Relaxed structures from a DFT study of Cu substituting for Rh at the Σ5 (310)[001] symmetric tilt grain boundary in CsCl-type RhAl

They can include metastable forms and reference structures, such as a clean host or a free molecule. Learned potentials proposed many of the starting structures, and made any amorphous part.

A slab (Al78CuRh77), relaxed in r2SCAN with the first 24 atoms held:
156
Lattice="8.9356 0 0 0 9.419 0 0 0 38.47" pbc="T T F"
Al 1.491 3.22 15.878
Al 4.47 3.22 15.878
Al 7.448 3.22 15.878
Rh 0.002 1.298 16.538
Rh 2.98 1.298 16.538
Rh 5.959 1.298 16.538
Al 1.491 6.065 16.52
Al 4.47 6.065 16.52
Al 7.448 6.065 16.52
Rh 0.002 4.334 17.822
Rh 2.98 4.334 17.822
Rh 5.959 4.334 17.822
Al 1.491 8.882 17.813
Al 4.47 8.882 17.813
Al 7.448 8.882 17.813
Rh 0.002 1.294 19.109
Rh 2.98 1.294 19.109
Rh 5.959 1.294 19.109
Al 1.491 6.041 19.126
Al 4.47 6.041 19.126
Al 7.448 6.041 19.126
Al 1.491 3.213 19.758
Al 4.47 3.213 19.758
Al 7.448 3.213 19.758
Al 1.539 3.148 6.476
Al 7.4 3.148 6.476
Al 4.469 3.211 6.523
Rh 0.002 1.448 7.352
Rh 2.988 1.378 7.354
Rh 5.951 1.378 7.353
Al 1.486 8.891 8.101
Al 4.469 8.872 8.104
Al 7.453 8.891 8.1
Rh 2.92 4.252 8.189
Rh 6.02 4.252 8.188
Cu 0.002 4.356 8.164
Al 1.513 2.366 9.135
Al 4.469 2.389 9.125
Al 7.426 2.366 9.135
Rh 0.001 7.098 9.128
Rh 2.973 7.107 9.127
Rh 5.965 7.108 9.127
Al 1.492 5.24 10.015
Al 4.47 5.234 9.973
Al 7.446 5.24 10.015
Rh 0.001 0.492 10.068
Rh 2.983 0.481 10.089
Rh 5.955 0.481 10.089
Al 1.491 7.982 10.942
Al 4.469 7.975 10.942
Al 7.447 7.982 10.942
Rh 0.002 3.317 10.975
Rh 2.978 3.319 11.002
Rh 5.961 3.319 11.002
Al 1.491 1.411 11.939
Al 4.469 1.412 11.939
Al 7.447 1.411 11.939
Rh 0.002 6.09 11.978
Rh 2.983 6.097 11.983
Rh 5.956 6.097 11.983
Al 1.49 4.202 12.876
Al 4.469 4.205 12.876
Al 7.449 4.202 12.876
Rh 0.001 8.923 12.851
Rh 2.98 8.922 12.86
Rh 5.958 8.922 12.86
Rh 0.001 2.342 13.817
Rh 2.979 2.344 13.815
Rh 5.959 2.344 13.815
Al 1.493 7.049 13.836
Al 7.446 7.049 13.836
Al 4.469 7.051 13.839
Al 1.491 0.436 14.751
Al 4.469 0.436 14.751
Al 7.447 0.436 14.751
Rh 0.002 5.091 14.781
Rh 2.98 5.09 14.784
Rh 5.959 5.09 14.784
Rh 0.002 7.952 15.733
Rh 2.98 7.951 15.737
Rh 5.96 7.952 15.737
Rh 0.001 7.935 19.903
Rh 2.98 7.934 19.903
Rh 5.958 7.934 19.903
Al 1.49 0.421 20.874
Al 4.469 0.422 20.874
Al 7.448 0.422 20.874
Rh 0.001 5.079 20.886
Rh 2.98 5.079 20.886
Rh 5.958 5.079 20.887
Rh 0.001 2.323 21.838
Rh 2.98 2.323 21.838
Rh 5.958 2.323 21.838
Al 1.491 7.029 21.795
Al 4.469 7.029 21.795
Al 7.448 7.029 21.795
Al 1.491 4.175 22.772
Al 4.469 4.175 22.772
Al 7.448 4.175 22.772
Rh 0.002 8.91 22.781
Rh 2.98 8.91 22.781
Rh 5.959 8.91 22.781
Al 1.491 1.391 23.69
Al 4.469 1.391 23.69
Al 7.448 1.391 23.69
Rh 0.002 6.086 23.698
Rh 2.98 6.086 23.698
Rh 5.959 6.086 23.698
Al 1.491 7.978 24.649
Al 4.47 7.978 24.649
Al 7.448 7.978 24.649
Rh 0.002 3.263 24.662
Rh 2.98 3.263 24.662
Rh 5.959 3.263 24.662
Rh 0.002 0.461 25.596
Rh 2.98 0.461 25.596
Rh 5.959 0.461 25.596
Al 1.491 5.154 25.598
Al 4.469 5.154 25.598
Al 7.448 5.154 25.598
Rh 0.001 7.05 26.518
Rh 2.98 7.05 26.518
Rh 5.958 7.051 26.518
Al 1.491 2.331 26.576
Al 4.469 2.331 26.576
Al 7.448 2.331 26.576
Rh 0.002 4.205 27.451
Rh 2.98 4.205 27.451
Rh 5.959 4.205 27.451
Al 1.491 8.971 27.481
Al 4.469 8.971 27.481
Al 7.448 8.971 27.481
Al 1.49 6.106 28.411
Al 4.469 6.106 28.411
Al 7.447 6.106 28.411
Rh 0.002 1.45 28.512
Rh 2.981 1.45 28.512
Rh 5.959 1.45 28.512
Rh 0.002 8.02 29.274
Rh 2.98 8.02 29.274
Rh 5.958 8.02 29.274
Al 1.491 3.33 29.483
Al 4.469 3.33 29.483
Al 7.448 3.33 29.483
Rh 0.001 5.223 30.192
Rh 2.979 5.223 30.193
Rh 5.958 5.223 30.193
Al 1.491 0.414 30.344
Al 4.469 0.414 30.344
Al 7.448 0.414 30.344
Al 1.49 6.963 31.217
Al 4.469 6.963 31.217
Al 7.447 6.963 31.217
Rh 0.002 8.768 31.982
Rh 2.98 8.768 31.982
Rh 5.959 8.768 31.982

A slab (Al78CuRh77), relaxed in r2SCAN with the first 24 atoms held:
156
Lattice="8.9356 0 0 0 9.419 0 0 0 38.47" pbc="T T F"
Al 1.491 3.22 15.878
Al 4.47 3.22 15.878
Al 7.448 3.22 15.878
Rh 0.002 1.298 16.538
Rh 2.98 1.298 16.538
Rh 5.959 1.298 16.538
Al 1.491 6.065 16.52
Al 4.47 6.065 16.52
Al 7.448 6.065 16.52
Rh 0.002 4.334 17.822
Rh 2.98 4.334 17.822
Rh 5.959 4.334 17.822
Al 1.491 8.882 17.813
Al 4.47 8.882 17.813
Al 7.448 8.882 17.813
Rh 0.002 1.294 19.109
Rh 2.98 1.294 19.109
Rh 5.959 1.294 19.109
Al 1.491 6.041 19.126
Al 4.47 6.041 19.126
Al 7.448 6.041 19.126
Al 1.491 3.213 19.758
Al 4.47 3.213 19.758
Al 7.448 3.213 19.758
Al 1.491 3.217 6.507
Al 4.47 3.235 6.504
Al 7.449 3.216 6.506
Rh 2.988 1.413 7.332
Rh 5.952 1.413 7.332
Rh 0.002 1.403 7.352
Al 1.517 8.947 8.085
Al 4.47 8.909 8.11
Al 7.423 8.947 8.084
Rh 0.002 4.288 8.207
Rh 2.977 4.268 8.203
Rh 5.964 4.268 8.203
Cu 0.002 7.053 9.038
Al 1.492 2.395 9.117
Al 4.47 2.395 9.117
Al 7.447 2.395 9.117
Rh 2.916 7.125 9.111
Rh 6.021 7.125 9.111
Al 1.495 5.213 10.01
Al 4.47 5.245 9.976
Al 7.444 5.213 10.009
Rh 0.001 0.44 10.068
Rh 2.974 0.487 10.078
Rh 5.963 0.487 10.078
Al 4.469 7.983 10.921
Rh 0.002 3.315 11.009
Rh 2.982 3.309 11.011
Rh 5.957 3.309 11.011
Al 1.504 7.986 10.957
Al 7.434 7.986 10.957
Al 1.49 1.412 11.937
Al 4.469 1.413 11.94
Al 7.448 1.411 11.937
Rh 0.002 6.116 11.956
Rh 2.979 6.101 11.966
Rh 5.96 6.101 11.966
Rh 0.001 8.92 12.849
Al 1.492 4.203 12.877
Al 4.469 4.204 12.874
Al 7.447 4.203 12.877
Rh 2.984 8.925 12.858
Rh 5.954 8.925 12.858
Rh 0.001 2.339 13.813
Rh 2.98 2.342 13.819
Rh 5.958 2.342 13.819
Al 1.493 7.049 13.837
Al 4.469 7.05 13.833
Al 7.446 7.049 13.837
Al 1.491 0.436 14.75
Al 4.469 0.437 14.754
Al 7.447 0.436 14.75
Rh 0.002 5.089 14.781
Rh 2.98 5.093 14.777
Rh 5.959 5.093 14.777
Rh 0.002 7.952 15.728
Rh 2.981 7.951 15.735
Rh 5.959 7.951 15.735
Rh 0.001 7.934 19.902
Rh 2.979 7.935 19.903
Rh 5.958 7.935 19.903
Al 1.491 0.422 20.874
Al 4.469 0.422 20.874
Al 7.448 0.422 20.874
Rh 0.001 5.08 20.888
Rh 2.98 5.08 20.887
Rh 5.958 5.08 20.887
Rh 0.001 2.323 21.837
Rh 2.98 2.324 21.838
Rh 5.958 2.324 21.838
Al 1.491 7.029 21.795
Al 4.469 7.029 21.795
Al 7.448 7.029 21.795
Al 1.491 4.176 22.772
Al 4.469 4.176 22.772
Al 7.448 4.176 22.773
Rh 0.002 8.911 22.781
Rh 2.98 8.911 22.781
Rh 5.959 8.911 22.781
Al 1.491 1.392 23.69
Al 4.469 1.392 23.691
Al 7.448 1.392 23.69
Rh 0.002 6.087 23.699
Rh 2.98 6.086 23.698
Rh 5.959 6.086 23.698
Al 1.491 7.978 24.65
Al 4.47 7.978 24.65
Al 7.448 7.978 24.65
Rh 0.002 3.263 24.662
Rh 2.98 3.263 24.662
Rh 5.959 3.263 24.662
Rh 0.002 0.461 25.596
Rh 2.98 0.461 25.596
Rh 5.959 0.461 25.596
Al 1.491 5.154 25.599
Al 4.469 5.154 25.598
Al 7.448 5.154 25.598
Rh 0.001 7.051 26.52
Rh 2.98 7.051 26.52
Rh 5.958 7.051 26.52
Al 1.491 2.332 26.576
Al 4.469 2.332 26.577
Al 7.448 2.332 26.576
Rh 0.002 4.206 27.452
Rh 2.98 4.206 27.452
Rh 5.959 4.206 27.452
Al 1.491 8.971 27.481
Al 4.469 8.971 27.481
Al 7.448 8.971 27.481
Al 1.49 6.106 28.412
Al 4.469 6.106 28.412
Al 7.447 6.106 28.412
Rh 0.002 1.45 28.513
Rh 2.981 1.45 28.513
Rh 5.959 1.45 28.513
Rh 0.002 8.021 29.275
Rh 2.98 8.021 29.275
Rh 5.959 8.021 29.275
Al 1.491 3.33 29.484
Al 4.469 3.33 29.484
Al 7.448 3.33 29.484
Rh 0.001 5.223 30.195
Rh 2.979 5.224 30.195
Rh 5.958 5.224 30.195
Al 1.491 0.414 30.344
Al 4.469 0.414 30.344
Al 7.448 0.414 30.344
Al 1.49 6.964 31.218
Al 4.469 6.964 31.218
Al 7.448 6.964 31.218
Rh 0.002 8.769 31.983
Rh 2.98 8.769 31.983
Rh 5.959 8.769 31.983
